Relaxed structures: C2/m TiO(20-1) on Fm-3m MgO(100)

1 cell of TiO(20-1) on 3 of MgO(100), with [010] along [001]; the film is strained by +1.4% and +0.1% in the plane and −0.3% along its normal. The learned potential PET-MAD placed the film on the substrate, for up to three pairs of terminations. DFT then relaxed up to 6 Å on each side of the interface, with the rest of the substrate held and the rest of the film rigid, and the same atoms of each slab alone.

The interface (27 Mg, 42 O and 15 Ti atoms), relaxed in r2SCAN+rVV10:
84
Lattice="2.9591 2.9591 0 -5.9181 2.9591 0 0 0 43.2" pbc="T T F"
O -1.482 1.479 6.993
O 1.477 1.479 6.993
Mg -2.962 2.959 7.009
Mg -0.003 2.959 7.009
Mg 2.956 2.959 7.009
O -1.482 4.438 6.993
Mg -1.482 1.479 9.098
Mg 1.477 1.479 9.098
O -2.962 2.958 9.116
O -0.003 2.958 9.116
O 2.956 2.958 9.116
Mg -1.482 4.439 9.098
O -1.481 1.479 11.21
O 1.478 1.479 11.21
Mg -2.961 2.959 11.192
Mg -0.002 2.959 11.192
Mg 2.957 2.959 11.192
O -1.481 4.438 11.21
O 0 0 13.292
Mg -1.479 1.48 13.292
Mg 1.48 1.48 13.292
O -2.959 2.959 13.292
O 0 2.959 13.292
Mg -1.479 4.439 13.292
Mg 0 0 15.384
O -1.479 1.48 15.384
O 1.48 1.48 15.384
Mg -2.959 2.959 15.384
Mg 0 2.959 15.384
O -1.479 4.439 15.384
O 0 0 17.477
Mg -1.479 1.48 17.477
Mg 1.48 1.48 17.477
O -2.959 2.959 17.477
O 0 2.959 17.477
Mg -1.479 4.439 17.477
Mg -0.001 0.002 19.571
O -1.481 1.481 19.579
O 1.478 1.481 19.579
Mg -2.96 2.961 19.573
Mg -0.001 2.961 19.571
O -1.481 4.44 19.58
O -0.005 0.006 21.675
Mg -1.486 1.487 21.67
O -2.962 2.962 21.68
O -0.001 2.961 21.676
Mg -4.438 4.438 21.671
Mg -1.483 4.442 21.674
Mg 0 0.001 23.755
O -1.481 1.482 23.79
O 1.469 1.491 23.786
Mg -2.968 2.969 23.807
Mg -0.008 2.968 23.752
O -1.482 4.443 23.766
O -0.012 2.974 25.812
O -2.954 5.915 25.775
Ti -1.546 1.546 26.01
Ti -4.41 4.411 26.039
Ti -1.498 4.457 26.042
Ti -3.007 3.008 27.843
O -1.48 1.484 28.015
Ti 0.073 2.89 27.971
O -4.426 4.43 28.01
O -1.429 4.39 28.053
Ti -1.44 1.443 30.029
O -2.934 2.936 29.965
Ti -4.435 4.439 30.019
Ti -1.41 4.371 30.073
O -2.906 5.87 30.096
Ti 0.001 2.962 31.95
O -1.396 1.399 32.065
O -4.411 4.421 32.073
O -1.43 4.382 32.066
Ti -2.848 5.815 32.195
Ti -1.382 1.386 34.138
O -2.897 2.898 34.147
O 0.035 2.93 34.055
Ti -4.416 4.414 34.145
Ti -1.452 4.411 34.132
Ti -0.039 0.044 36.06
Ti -2.799 2.784 36.106
O -1.438 1.437 36.179
O -4.269 4.266 36.196
O -1.502 4.462 36.209

The strained slab of C2/m TiO(20-1) alone (15 O and 15 Ti atoms), relaxed in r2SCAN+rVV10:
30
Lattice="2.9591 2.9591 0 -5.9181 2.9591 0 0 0 24" pbc="T T F"
O -0.015 0.02 6.728
O -0.07 3.037 6.782
Ti -1.511 1.514 7.096
Ti 1.442 1.523 7.134
Ti -1.547 4.51 7.112
Ti -3.043 3.047 8.902
Ti 0.024 2.94 8.955
O -1.52 1.525 9.066
O 1.449 1.513 9.069
O -1.467 4.432 9.099
O -2.97 2.975 11.027
Ti -1.477 1.481 11.095
Ti 1.44 1.524 11.081
Ti -1.452 4.415 11.127
O -5.907 2.954 11.152
Ti -0.042 3.008 13.008
O -1.439 1.445 13.124
O 1.464 1.508 13.131
O -1.473 4.428 13.124
Ti -2.891 5.861 13.254
O -0.008 2.975 15.113
Ti -1.425 1.431 15.197
Ti 1.459 1.5 15.203
O -2.94 2.943 15.206
Ti -1.495 4.456 15.19
Ti -0.083 0.09 17.119
O -1.481 1.483 17.237
Ti -2.842 2.83 17.165
O -4.312 4.312 17.255
O -1.546 4.508 17.268

The interface (27 Mg, 42 O and 15 Ti atoms), relaxed in r2SCAN+rVV10:
84
Lattice="2.9591 2.9591 0 -5.9181 2.9591 0 0 0 43.2" pbc="T T F"
O -1.482 1.479 6.901
O 1.477 1.479 6.901
Mg -2.962 2.959 6.917
Mg -0.003 2.959 6.917
Mg 2.956 2.959 6.917
O -1.482 4.438 6.901
Mg -1.482 1.479 9.005
Mg 1.477 1.479 9.005
O -2.962 2.958 9.024
O -0.003 2.958 9.024
O 2.956 2.958 9.024
Mg -1.482 4.439 9.005
O -1.481 1.479 11.117
O 1.478 1.479 11.117
Mg -2.961 2.959 11.099
Mg -0.002 2.959 11.099
Mg 2.957 2.959 11.099
O -1.481 4.438 11.117
O 0 0 13.199
Mg -1.479 1.48 13.199
Mg 1.48 1.48 13.199
O -2.959 2.959 13.199
O 0 2.959 13.199
Mg -1.479 4.439 13.199
Mg 0 0 15.292
O -1.479 1.48 15.292
O 1.48 1.48 15.292
Mg -2.959 2.959 15.292
Mg 0 2.959 15.292
O -1.479 4.439 15.292
O 0 0 17.384
Mg -1.479 1.48 17.384
Mg 1.48 1.48 17.384
O -2.959 2.959 17.384
O 0 2.959 17.384
Mg -1.479 4.439 17.384
O -1.48 1.48 19.481
O 1.479 1.48 19.484
Mg -2.961 2.961 19.486
Mg -0.001 2.96 19.482
O -1.48 4.44 19.485
Mg -2.957 5.917 19.485
Mg -1.482 1.482 21.572
Mg 1.478 1.481 21.583
O -2.975 2.975 21.598
O 0 2.959 21.566
Mg -1.479 4.439 21.591
O -2.946 5.905 21.595
O -1.478 1.478 23.573
Mg -0.043 0.044 23.692
Mg -2.907 2.907 23.719
Mg -0.013 2.973 23.686
O 1.474 1.486 23.757
O -1.479 4.439 23.757
O 0.007 2.952 25.799
O -3.057 3.058 25.812
O -2.889 5.848 25.784
Ti 1.371 1.588 25.864
Ti -1.39 4.35 25.97
Ti -2.928 2.927 27.885
Ti -0.023 2.982 27.851
O -4.428 4.427 27.899
Ti -2.905 5.864 27.862
O -1.435 1.436 27.969
Ti -1.493 4.453 29.785
O -2.833 2.833 29.933
O -0.007 2.966 29.931
O -2.894 5.853 29.926
Ti -1.329 1.329 30.093
O -1.399 4.363 31.895
Ti -2.841 2.846 31.986
Ti 0.086 2.865 31.967
O -4.336 4.339 32.021
Ti -2.896 5.858 31.953
O -2.873 2.875 34.009
O 0.098 2.864 34.002
O -2.893 5.852 34.003
Ti -1.433 1.435 34.084
Ti -4.305 4.308 34.147
Ti -2.881 2.881 35.948
Ti 0.053 2.909 35.985
Ti -2.857 5.796 36.004
O -1.367 1.375 36.303
O -1.417 4.378 36.328

The strained slab of C2/m TiO(20-1) alone (15 O and 15 Ti atoms), relaxed in r2SCAN+rVV10:
30
Lattice="2.9591 2.9591 0 -5.9181 2.9591 0 0 0 24" pbc="T T F"
O -0.023 2.981 6.745
O -3.123 3.123 6.75
O -2.892 5.85 6.729
Ti 1.328 1.628 6.84
Ti -1.401 4.361 6.917
O 1.442 1.516 8.821
Ti -2.961 2.958 8.816
Ti -0.079 3.037 8.788
Ti -2.949 5.907 8.792
O -1.476 1.475 8.916
Ti -1.544 4.502 10.727
O -2.887 2.886 10.873
O -0.059 3.016 10.873
O -2.947 5.904 10.863
Ti -1.381 1.38 11.035
O -1.458 4.42 12.837
Ti -2.9 2.904 12.927
Ti 0.027 2.922 12.908
Ti -5.914 2.957 12.894
O -4.395 4.397 12.962
O -2.932 2.932 14.95
O 0.039 2.922 14.943
O -2.952 5.909 14.944
Ti -1.492 1.493 15.026
Ti -4.364 4.365 15.088
Ti -2.94 2.939 16.889
Ti -0.006 2.967 16.926
Ti -2.916 5.854 16.945
O -1.426 1.432 17.244
O -1.476 4.435 17.27
